Relaxed crystal structures

TlMgI3 (Pm-3m), relaxed in r2SCAN:
{"group": "Pm-3m", "cell": {"a": 5.766}, "sites": [["Tl", "1a", 0, 0, 0], ["Mg", "1b", 0.5, 0.5, 0.5], ["I", "3c", 0, 0.5, 0.5]]}

TlCdI3 (R3c), relaxed in r2SCAN+rVV10:
{"group": "R3c", "cell": {"a": 8.223, "c": 19.834}, "sites": [["Tl", "6a", 0, 0, 0.275], ["Cd", "6a", 0, 0, -0.0028], ["I", "18b", 0.4168, 0.0068, 0.2401]]}

TlCdI3 (Cmcm), relaxed in r2SCAN+rVV10:
{"group": "Cmcm", "cell": {"a": 4.363, "b": 14.569, "c": 11.337}, "sites": [["Cd", "4a", 0, 0, 0], ["Tl", "4c", 0, 0.255, 0.25], ["I", "4c", 0, 0.9354, 0.25], ["I", "8f", 0, 0.6361, 0.048]]}

TlCdI2Cl (Pmc21), relaxed in r2SCAN+rVV10:
{"group": "Pmc2_1", "cell": {"a": 4.947, "b": 8.769, "c": 8.307}, "sites": [["Cd", "2a", 0, 0.1977, 0], ["I", "2a", 0, 0.4231, 0.2509], ["I", "2a", 0, 0.9119, 0.1532], ["Tl", "2b", 0.5, 0.3657, 0.5517], ["Cl", "2b", 0.5, 0.2723, 0.9352]]}

TlCdICl2 (Imma), relaxed in r2SCAN+rVV10:
{"group": "Imma", "cell": {"a": 7.222, "b": 11.491, "c": 7.331}, "sites": [["Tl", "4e", 0, 0.25, 0.4308], ["Cd", "4a", 0, 0, 0], ["I", "4e", 0, 0.25, 0.9092], ["Cl", "8g", 0.25, 0.0436, 0.25]]}

Tl2Cd2ICl5 (Imm2), relaxed in r2SCAN+rVV10:
{"group": "Imm2", "cell": {"a": 7.215, "b": 10.79, "c": 7.349}, "sites": [["Tl", "2a", 0, 0, 0.435], ["Tl", "2b", 0, 0.5, 0.5186], ["I", "2a", 0, 0, 0.9016], ["Cl", "2b", 0, 0.5, 0.0763], ["Cd", "4d", 0, 0.2625, 0.0055], ["Cl", "8e", 0.2523, 0.2053, 0.2483]]}

TlCdICl2 (C2/c), relaxed in r2SCAN+rVV10:
{"group": "I2/a", "cell": {"a": 11.853, "b": 7.098, "c": 7.068, "beta": 90.47}, "sites": [["Cd", "4a", 0, 0, 0], ["Tl", "4e", 0.25, 0.4752, 0], ["I", "4e", 0.25, 0.9683, 0], ["Cl", "8f", 0.0105, 0.3212, 0.1787]]}

TlCdIBr2 (I4/mcm), relaxed in r2SCAN+rVV10:
{"group": "I4/mcm", "cell": {"a": 7.399, "c": 11.968}, "sites": [["Tl", "4b", 0, 0.5, 0.25], ["Cd", "4c", 0, 0, 0], ["I", "4a", 0, 0, 0.25], ["Br", "8h", 0.1751, 0.6751, 0]]}

TlCdI3 (Cc), relaxed in r2SCAN:
{"group": "Cc", "cell": {"a": 15.724, "b": 7.575, "c": 8.29, "beta": 121.28}, "sites": [["Tl", "4a", 0, 0.2236, 0], ["Cd", "4a", 0.2374, 0.2764, 0.6619], ["I", "4a", 0.0318, 0.3298, 0.4389], ["I", "4a", 0.2606, 0.0595, 0.3145], ["I", "4a", 0.3249, 0.4643, 0.0417]]}
